Relaxed structures: P-3m1 Ta2C(0001) on Pnma LaGaO3(110)

6 cells of Ta2C(0001) on 1 of LaGaO3(110), with [1-100] along [001]; the film is strained by +2.5% and +2.2% in the plane and −1.4% along its normal. The learned potential PET-MAD placed the film on the substrate, for up to three pairs of terminations. DFT then relaxed up to 6 Å on each side of the interface, with the rest of the substrate held and the rest of the film rigid, and the same atoms of each slab alone.

The interface (18 C, 18 Ga, 18 La, 54 O and 36 Ta atoms), relaxed in r2SCAN+rVV10:
144
Lattice="5.5103 0 0 0 9.5152 0 0 0 48" pbc="T T F"
O 5.397 8.693 6.769
La 0.134 6.468 7.135
O 2.514 6.509 7.343
O 0.97 4.206 7.474
Ga 0.012 0.022 8.309
Ga 2.568 4.84 8.299
O 4.361 5.676 9.011
O 1.175 1.106 9.23
O 4.014 0.464 9.327
O 3.152 3.285 9.285
La 2.814 7.848 9.307
O 0.387 7.913 9.336
La 0.051 3.336 9.39
O 1.58 5.501 9.792
Ga 2.762 1.634 10.272
Ga 0.005 6.353 10.506
O 3.995 7.277 11.293
O 2.408 0.038 11.541
La 5.508 0.012 11.5
O 1.499 2.657 11.486
O 4.237 2.099 11.594
O 5.149 4.754 11.568
La 2.75 4.775 11.704
O 1.208 7.063 11.881
Ga 0 3.183 12.674
Ga 2.755 7.941 12.674
O 4.277 8.883 13.51
La 2.784 1.526 13.696
O 1.233 4.294 13.75
O 0.382 1.625 13.836
O 3.988 3.656 13.841
O 3.137 6.325 13.755
La 0.028 6.424 13.895
O 1.522 8.583 14.081
Ga 0 0.01 14.917
Ga 2.755 4.767 14.917
O 3.988 0.952 15.752
La 5.482 3.11 15.938
O 1.522 5.878 15.992
O 5.129 7.91 15.997
O 2.374 3.209 16.078
O 4.277 5.24 16.084
La 2.727 8.009 16.137
O 1.233 0.652 16.323
Ga 2.755 1.594 17.159
Ga 0 6.352 17.159
O 4.277 2.536 17.994
La 2.784 4.695 18.18
O 1.233 7.463 18.234
O 3.137 9.494 18.239
O 0.382 4.794 18.32
O 3.988 6.825 18.326
La 0.028 0.078 18.379
O 1.522 2.236 18.565
Ga 0 3.178 19.401
Ga 2.755 7.936 19.401
O 3.988 4.12 20.237
La 5.482 6.279 20.423
O 5.129 1.563 20.482
O 1.522 9.047 20.476
La 2.727 1.662 20.622
O 2.374 6.378 20.563
O 4.277 8.409 20.568
O 1.233 3.821 20.807
Ga 2.743 4.784 21.622
Ga 0.02 9.504 21.64
O 4.176 5.856 22.485
O 1.333 1.053 22.611
La 0.03 3.202 22.848
O 3.149 3.191 22.781
La 2.81 7.911 22.81
O 0.416 7.951 22.821
O 4.128 0.566 22.933
O 1.462 5.289 22.985
Ga 0.051 6.341 23.713
Ga 2.707 1.527 23.914
O 1.312 2.536 24.763
O 5.065 4.885 24.843
O 2.326 9.39 24.894
La 0.037 0.303 25.052
La 2.688 4.388 25.054
O 1.8 6.747 25.123
O 4.402 7.66 25.145
O 3.985 2.168 25.253
Ga 2.792 8.081 26.235
La 0.131 6.232 26.63
Ga 3.615 1.9 27.086
O 0.985 4.148 27.787
O 3.705 5.453 27.832
O 5.508 8.501 27.894
Ta 1.863 2.452 29.03
Ta 1.84 8.574 28.992
Ta 4.725 0.593 29.059
Ta 4.695 3.945 29.055
Ta 1.985 5.434 29.17
Ta 4.563 7.033 29.268
C 1.029 0.732 30.208
C 3.726 2.315 30.237
C 0.978 7.053 30.337
C 3.718 8.652 30.304
C 0.987 3.904 30.405
C 3.745 5.42 30.454
Ta 2.808 0.716 31.444
Ta 0.058 2.27 31.489
Ta 0.09 8.678 31.527
Ta 2.841 3.852 31.565
Ta 0.091 5.473 31.58
Ta 2.816 7.092 31.565
Ta 4.653 0.709 33.962
Ta 1.898 2.295 33.962
Ta 4.653 3.881 33.962
Ta 1.898 5.467 33.962
Ta 4.653 7.053 33.962
Ta 1.898 8.638 33.962
C 0.979 0.71 35.184
C 3.734 2.296 35.184
C 0.979 3.882 35.184
C 3.734 5.468 35.184
C 0.979 7.053 35.184
C 3.734 8.639 35.184
Ta 2.815 0.709 36.404
Ta 0.06 2.295 36.404
Ta 2.815 3.881 36.404
Ta 0.06 5.467 36.404
Ta 2.815 7.053 36.404
Ta 0.06 8.639 36.404
Ta 4.648 0.711 38.82
Ta 1.893 2.297 38.82
Ta 4.648 3.883 38.82
Ta 1.893 5.469 38.82
Ta 4.648 7.054 38.82
Ta 1.893 8.64 38.82
C 0.973 0.712 40.014
C 3.729 2.297 40.014
C 0.973 3.883 40.014
C 3.729 5.469 40.014
C 0.973 7.055 40.014
C 3.729 8.641 40.014
Ta 2.812 0.71 41.23
Ta 0.057 2.296 41.23
Ta 2.812 3.882 41.23
Ta 0.057 5.468 41.23
Ta 2.812 7.053 41.23
Ta 0.057 8.639 41.23

The strained slab of P-3m1 Ta2C(0001) alone (18 C and 36 Ta atoms), relaxed in r2SCAN+rVV10:
54
Lattice="5.5103 0 0 0 9.5152 0 0 0 25.6" pbc="T T F"
Ta 4.659 0.713 6.728
Ta 1.904 2.299 6.728
Ta 4.659 3.885 6.728
Ta 1.904 5.471 6.728
Ta 4.659 7.056 6.728
Ta 1.904 8.643 6.728
C 0.995 0.713 7.907
C 3.75 2.299 7.907
C 0.995 3.885 7.907
C 3.75 5.471 7.907
C 0.995 7.057 7.907
C 3.75 8.643 7.907
Ta 2.837 0.713 9.135
Ta 0.082 2.299 9.135
Ta 2.837 3.885 9.135
Ta 0.082 5.471 9.135
Ta 2.837 7.057 9.135
Ta 0.082 8.643 9.135
Ta 4.654 0.714 11.579
Ta 1.899 2.3 11.579
Ta 4.654 3.886 11.579
Ta 1.899 5.471 11.579
Ta 4.654 7.057 11.579
Ta 1.899 8.643 11.579
C 0.98 0.715 12.801
C 3.735 2.3 12.801
C 0.98 3.886 12.801
C 3.735 5.472 12.801
C 0.98 7.058 12.801
C 3.735 8.644 12.801
Ta 2.816 0.714 14.022
Ta 0.061 2.3 14.022
Ta 2.816 3.886 14.022
Ta 0.061 5.472 14.022
Ta 2.816 7.057 14.022
Ta 0.061 8.643 14.022
Ta 4.649 0.716 16.437
Ta 1.894 2.302 16.437
Ta 4.649 3.888 16.437
Ta 1.894 5.473 16.437
Ta 4.649 7.059 16.437
Ta 1.894 8.645 16.437
C 0.975 0.716 17.631
C 3.73 2.302 17.631
C 0.975 3.888 17.631
C 3.73 5.474 17.631
C 0.975 7.06 17.631
C 3.73 8.646 17.631
Ta 2.814 0.715 18.847
Ta 0.058 2.3 18.847
Ta 2.814 3.886 18.847
Ta 0.058 5.472 18.847
Ta 2.814 7.058 18.847
Ta 0.058 8.644 18.847

The interface (18 C, 18 Ga, 18 La, 54 O and 36 Ta atoms), relaxed in r2SCAN+rVV10:
144
Lattice="5.5103 0 0 0 9.5152 0 0 0 48" pbc="T T F"
O 2.406 6.041 6.88
La 0.14 6.249 7.011
O 4.608 8.413 6.955
O 4.757 4.139 7.142
Ga 3.097 4.709 7.935
Ga 5.481 9.45 8.132
O 1.237 1.104 8.774
O 4.123 5.893 9.032
La 2.917 7.907 8.96
O 3.028 3.272 9.149
O 0.554 7.936 9.149
O 4.084 0.525 9.232
La 0.02 3.222 9.181
O 1.294 5.295 9.239
Ga 2.732 1.595 10.084
Ga 0.038 6.351 10.277
O 4.102 7.419 11.091
O 2.372 0.034 11.301
La 5.49 0.003 11.307
O 1.475 2.617 11.251
O 5.122 4.748 11.332
La 2.717 4.785 11.341
O 4.228 2.115 11.368
O 1.328 6.92 11.598
Ga 0 3.183 12.433
Ga 2.755 7.941 12.433
O 4.277 8.883 13.269
La 2.784 1.526 13.454
O 1.233 4.294 13.508
O 3.137 6.325 13.513
O 0.382 1.625 13.594
O 3.988 3.656 13.6
La 0.028 6.424 13.653
O 1.522 8.583 13.839
Ga 0 0.01 14.675
Ga 2.755 4.767 14.675
O 3.988 0.952 15.511
La 5.482 3.11 15.697
O 2.374 3.209 15.837
O 4.277 5.24 15.842
O 1.522 5.878 15.75
O 5.129 7.91 15.755
La 2.727 8.009 15.896
O 1.233 0.652 16.081
Ga 2.755 1.594 16.917
Ga 0 6.352 16.917
O 4.277 2.536 17.753
La 2.784 4.695 17.939
O 1.233 7.463 17.992
O 3.137 9.494 17.998
La 0.028 0.078 18.138
O 0.382 4.794 18.079
O 3.988 6.825 18.084
O 1.522 2.236 18.324
Ga 0 3.178 19.159
Ga 2.755 7.936 19.159
O 3.988 4.12 19.995
O 5.129 1.563 20.24
La 5.482 6.279 20.181
O 1.522 9.047 20.235
O 2.374 6.378 20.321
O 4.277 8.409 20.326
La 2.727 1.662 20.38
O 1.233 3.821 20.566
Ga 2.719 4.771 21.36
Ga 5.507 9.511 21.365
O 4.121 5.703 22.422
O 0.404 7.943 22.437
O 1.218 1.087 22.523
O 3.083 3.179 22.5
O 3.964 0.524 22.559
La 0.009 3.223 22.624
La 2.793 7.913 22.614
O 1.349 5.268 22.676
Ga 0.076 6.394 23.531
Ga 2.72 1.672 23.754
La 5.432 0.124 24.548
O 4.386 7.468 24.585
O 4.32 2.238 24.722
O 1.448 2.82 24.695
La 2.796 4.769 24.654
O 1.646 6.842 24.671
O 2.402 0.154 24.879
O 5.167 4.808 25.018
Ga 5.472 3.082 26.083
La 0.188 6.77 26.423
Ga 2.371 0.479 26.739
O 0.446 9.172 26.865
O 1.359 4.811 27.856
O 3.928 6.115 27.907
Ta 0.323 3.042 28.899
Ta 0.372 9.248 28.879
Ta 3.06 4.574 29.046
Ta 3.1 1.326 29.054
Ta 3.157 7.693 29.127
Ta 0.357 6.118 29.265
C 4.957 1.355 30.143
C 2.146 2.922 30.192
C 2.171 9.313 30.25
C 4.938 4.485 30.279
C 2.235 6.125 30.316
C 4.935 7.74 30.328
Ta 1.238 1.377 31.402
Ta 4.019 2.929 31.427
Ta 1.268 4.501 31.479
Ta 4.026 6.096 31.521
Ta 1.277 7.75 31.483
Ta 4.044 9.318 31.461
Ta 3.096 1.356 33.907
Ta 0.341 2.942 33.907
Ta 3.096 4.528 33.907
Ta 0.341 6.114 33.907
Ta 3.096 7.7 33.907
Ta 0.341 9.286 33.907
C 4.932 1.357 35.128
C 2.177 2.943 35.128
C 4.932 4.529 35.128
C 2.177 6.115 35.128
C 4.932 7.701 35.128
C 2.177 9.287 35.128
Ta 1.258 1.357 36.349
Ta 4.013 2.942 36.349
Ta 1.258 4.528 36.349
Ta 4.013 6.114 36.349
Ta 1.258 7.7 36.349
Ta 4.013 9.286 36.349
Ta 3.091 1.358 38.764
Ta 0.336 2.944 38.764
Ta 3.091 4.53 38.764
Ta 0.336 6.116 38.764
Ta 3.091 7.702 38.764
Ta 0.336 9.288 38.764
C 4.927 1.359 39.959
C 2.172 2.945 39.959
C 4.927 4.531 39.959
C 2.172 6.117 39.959
C 4.927 7.702 39.959
C 2.172 9.288 39.959
Ta 1.256 1.357 41.174
Ta 4.011 2.943 41.174
Ta 1.256 4.529 41.174
Ta 4.011 6.115 41.174
Ta 1.256 7.701 41.174
Ta 4.011 9.287 41.174

The interface (18 C, 18 Ga, 18 La, 54 O and 36 Ta atoms), relaxed in r2SCAN+rVV10:
144
Lattice="5.5103 0 0 0 9.5152 0 0 0 48" pbc="T T F"
O 5.102 1.419 6.872
La 2.829 1.563 6.972
O 1.742 3.719 7
O 1.872 9.005 7.086
Ga 0.242 0.059 7.936
Ga 2.757 4.683 8.12
O 4.142 5.788 8.548
La 0.157 3.271 9.005
La 2.728 7.884 8.985
O 3.957 0.415 9.083
O 1.26 1.199 9.106
O 3.316 3.125 9.066
O 0.288 8.027 9.102
O 1.483 5.425 9.3
Ga 5.452 6.349 10.054
Ga 2.823 1.587 10.202
O 4.006 7.24 11.018
O 5.127 4.717 11.152
La 5.478 9.436 11.175
O 2.393 0.014 11.319
O 1.574 2.729 11.256
O 4.303 2.026 11.374
La 2.724 4.856 11.421
O 1.244 6.99 11.516
Ga 0 3.183 12.386
Ga 2.755 7.941 12.386
O 4.277 8.883 13.222
La 2.784 1.526 13.407
O 0.382 1.625 13.547
O 1.233 4.294 13.461
O 3.137 6.325 13.466
O 3.988 3.656 13.553
La 0.028 6.424 13.606
O 1.522 8.583 13.792
Ga 0 0.01 14.628
Ga 2.755 4.767 14.628
O 3.988 0.952 15.464
La 5.482 3.11 15.65
O 1.522 5.878 15.703
O 5.129 7.91 15.709
O 2.374 3.209 15.79
O 4.277 5.24 15.795
La 2.727 8.009 15.849
O 1.233 0.652 16.035
Ga 2.755 1.594 16.87
Ga 0 6.352 16.87
O 4.277 2.536 17.706
La 2.784 4.695 17.892
O 1.233 7.463 17.945
O 0.382 4.794 18.032
O 3.988 6.825 18.037
O 3.137 9.494 17.951
La 0.028 0.078 18.091
O 1.522 2.236 18.277
Ga 0 3.178 19.112
Ga 2.755 7.936 19.112
O 3.988 4.12 19.948
La 5.482 6.279 20.134
O 5.129 1.563 20.193
O 1.522 9.047 20.188
La 2.727 1.662 20.333
O 2.374 6.378 20.274
O 4.277 8.409 20.279
O 1.233 3.821 20.519
Ga 5.507 0.007 21.333
Ga 2.761 4.763 21.378
O 4.327 5.643 22.167
O 1.193 1.158 22.411
O 3.139 3.105 22.391
La 2.783 7.842 22.414
O 3.983 0.447 22.502
O 0.387 7.955 22.527
La 0.035 3.263 22.566
O 1.568 5.434 22.865
Ga 2.74 1.604 23.503
Ga 5.481 6.281 23.647
O 3.998 7.222 24.379
La 5.416 9.206 24.547
O 2.284 0.115 24.636
O 4.374 1.941 24.725
O 5.053 4.66 24.678
O 1.595 2.905 24.802
La 2.727 5.164 25.075
O 1.148 7.037 25.122
Ga 5.372 3.188 25.754
La 2.689 1.426 26.446
O 3.66 3.697 26.938
Ga 1.058 7.109 26.996
O 0.413 2.006 27.105
O 4.178 9.024 27.903
Ta 3.27 4.032 28.847
Ta 0.6 2.451 29.03
Ta 3.347 7.327 29.021
Ta 0.483 8.844 29.04
Ta 0.611 5.615 29.073
Ta 3.285 0.833 29.289
C 5.131 4.054 30.185
C 2.406 5.651 30.214
C 5.154 7.24 30.234
C 5.176 0.925 30.315
C 2.376 2.521 30.337
C 2.381 8.786 30.32
Ta 4.215 5.651 31.423
Ta 1.46 0.899 31.526
Ta 4.224 2.537 31.463
Ta 1.482 4.088 31.474
Ta 1.477 7.224 31.459
Ta 4.254 8.799 31.535
Ta 3.292 0.901 33.919
Ta 0.537 2.486 33.919
Ta 3.292 4.072 33.919
Ta 0.537 5.658 33.919
Ta 3.292 7.244 33.919
Ta 0.537 8.83 33.919
C 5.129 0.901 35.14
C 2.373 2.487 35.14
C 5.129 4.073 35.14
C 2.373 5.659 35.14
C 5.129 7.245 35.14
C 2.373 8.831 35.14
Ta 1.454 0.901 36.361
Ta 4.21 2.487 36.361
Ta 1.454 4.073 36.361
Ta 4.21 5.658 36.361
Ta 1.454 7.244 36.361
Ta 4.21 8.83 36.361
Ta 3.287 0.903 38.776
Ta 0.532 2.488 38.776
Ta 3.287 4.074 38.776
Ta 0.532 5.66 38.776
Ta 3.287 7.246 38.776
Ta 0.532 8.832 38.776
C 5.123 0.903 39.971
C 2.368 2.489 39.971
C 5.123 4.075 39.971
C 2.368 5.661 39.971
C 5.123 7.247 39.971
C 2.368 8.832 39.971
Ta 1.452 0.901 41.186
Ta 4.207 2.487 41.186
Ta 1.452 4.073 41.186
Ta 4.207 5.659 41.186
Ta 1.452 7.245 41.186
Ta 4.207 8.831 41.186
